Relaxed structures from a DFT study of an interstitial O2 molecule in amorphous In-Ga oxide (In:Ga = 1:2)

They can include metastable forms and reference structures, such as a clean host or a free molecule. Learned potentials proposed many of the starting structures, and made any amorphous part.

A periodic cell (Ga48In24O110, charge -2), relaxed in HSE06:
182
Lattice="13.0655 0 0 0 13.0655 0 0 0 13.0655" pbc="T T T"
O 4.341 7.599 0.171
O 7.423 8.997 0.247
Ga 7.414 2.437 0.435
Ga 1.865 10.046 0.393
O 12.24 8.118 0.521
O 8.199 4.15 0.646
O 3.391 2.495 0.675
O 9.288 1.818 0.776
O 1.153 0.707 0.924
O 5.405 4.357 0.961
O 11.759 5.331 1.099
O 2.783 5.696 1.073
Ga 0.679 5.205 1.251
O 6.764 6.637 1.333
O 11.337 11.012 1.287
In 3.272 0.448 1.358
O 7.877 12.128 1.365
Ga 12.807 12.32 1.41
O 1.885 8.546 1.456
Ga 3.365 4.007 1.692
O 11.715 2.48 1.755
Ga 3.293 7.385 1.785
O 1.36 11.284 1.765
O 1.443 3.753 2.038
Ga 7.602 5.175 2.033
O 5.644 9.459 2.031
Ga 9.532 11.306 1.999
O 6.664 1.801 2.144
Ga 7.273 8.452 2.051
Ga 10.283 1.51 2.339
Ga 12.855 8.065 2.285
O 4.987 12.425 2.322
O 8.981 9.65 2.453
O 0.627 6.47 2.646
Ga 6.757 13.044 2.579
In 0.55 2.038 2.678
Ga 10.96 5.712 2.748
O 9.224 5.334 2.917
O 10.058 12.805 2.914
O 11.14 7.547 3.018
O 12.739 0.066 3.054
Ga 4.873 10.7 3.087
O 2.572 0.972 3.266
O 4.171 6.928 3.251
Ga 5.882 2.938 3.419
O 4.132 3.617 3.381
Ga 1.597 10.537 3.432
O 0.15 9.381 3.506
O 6.914 4.416 3.598
O 7.897 7.665 3.6
Ga 9.627 8.401 3.813
O 3.293 10.223 3.928
O 11.861 4.736 4.008
O 10.079 2.08 4.133
O 7.606 12.695 4.156
In 0.576 5.777 4.607
O 12.791 2.111 4.687
O 5.619 10.917 4.743
O 5.524 1.696 4.796
In 8.268 5.701 4.775
Ga 0.012 0.211 4.861
In 9.562 0.234 4.921
O 1.667 4.089 4.877
O 10.29 9.769 4.935
Ga 11.172 3.362 5.036
Ga 3.95 6.993 5.013
O 0.932 11.444 4.963
In 3.46 0.864 5.088
Ga 3.454 4.041 5.081
In 12.202 10.318 5.086
O 2.123 7.136 5.29
O 9.669 7.141 5.378
Ga 7.171 11.47 5.531
O 9.551 4.27 5.775
O 11.65 12.465 5.823
O 4.436 5.361 5.886
O 1.428 0.664 6.021
O 4.89 8.245 5.962
O 7.508 9.625 6.123
In 4.238 10.204 6.123
O 3.298 2.622 6.303
O 6.971 6.322 6.284
O 12.594 6.473 6.253
O 8.972 11.852 6.27
Ga 6.5 1.626 6.368
O 8.399 1.536 6.484
In 0.957 2.758 6.476
O 3.753 12.364 6.485
Ga 6.614 8.085 6.607
Ga 10.791 6.79 6.713
O 12.017 3.488 6.763
O 6.822 3.553 6.816
O 12.934 9.378 6.76
In 9.387 9.836 6.861
O 6.597 12.679 6.866
Ga 8.668 3.334 7.031
In 1.427 7.966 7.009
In 1.761 11.835 7.035
Ga 5.855 5.102 7.222
O 2.516 9.832 7.312
O 1.426 4.688 7.567
O 5.39 1.451 7.827
O 10.419 8.273 7.797
Ga 11.643 12.378 7.767
Ga 12.81 5.364 7.927
Ga 5.04 12.579 7.976
In 8.485 12.996 8.026
Ga 3.931 2.471 8.133
O 10.962 5.644 8.139
O 5.093 10.655 8.055
O 10.541 0.664 8.229
O 10.819 10.751 8.182
O 3.044 7.269 8.327
Ga 11.946 9.186 8.274
O 6.816 8.213 8.433
O 0.262 12.038 8.363
O 0.368 1.963 8.469
O 4.212 4.272 8.479
In 11.496 2.586 8.636
Ga 2.733 5.452 8.641
O 0.207 7.187 8.594
O 2.99 1.025 8.711
O 9.502 3.261 8.683
O 6.446 5.569 8.928
O 8.231 11.107 8.963
In 3.214 9.092 9.455
In 6.52 10.017 9.526
O 7.726 1.124 9.559
Ga 1.562 1.403 9.713
O 12.394 4.337 9.69
Ga 7.486 7.024 9.708
O 5.341 12.636 9.843
O 12.716 9.415 9.897
Ga 10.836 5.605 10.008
O 9.069 6.168 10.095
O 2.482 10.966 10.065
Ga 8.814 2.451 10.199
O 1.903 5.359 10.253
In 9.753 10.661 10.294
Ga 0.311 7.715 10.361
In 0.412 11.332 10.433
In 5.762 4.413 10.498
O 11.408 11.945 10.55
Ga 6.172 1.05 10.56
O 4.949 2.441 10.567
O 8.113 8.805 10.557
O 4.875 9.413 10.675
O 0.902 0.25 10.963
O 2.103 2.698 11.002
O 11.869 6.881 11.011
O 10.318 1.83 11.089
O 7.675 3.55 11.053
Ga 0.703 4.138 11.075
O 1.956 8.103 11.065
In 4.061 11.692 11.264
O 6.775 6.338 11.518
Ga 10.614 0.082 11.695
O 4.388 5.316 11.728
O 10.563 4.729 11.774
O 9.079 12.126 11.784
Ga 3.691 2.233 11.953
In 8.542 5.298 12
In 2.656 6.357 11.988
O 10.307 9.534 11.954
O 6.134 11.259 12.031
O 12.81 2.865 12.109
Ga 8.781 8.473 12.249
O 3.752 0.389 12.345
O 6.92 0.995 12.3
Ga 0.372 1.202 12.425
O 0.755 5.449 12.49
O 0.35 10.503 12.461
Ga 7.476 12.305 12.642
Ga 11.359 6.545 12.778
In 5.383 9.468 12.903
O 11.891 0.257 13.027
In 10.897 3.055 12.963
O 5.747 3.392 12.998
Ga 5.561 6.142 13.016
O 9.546 6.966 12.954
Ga 11.765 9.809 13
O 3.526 10.584 13.007
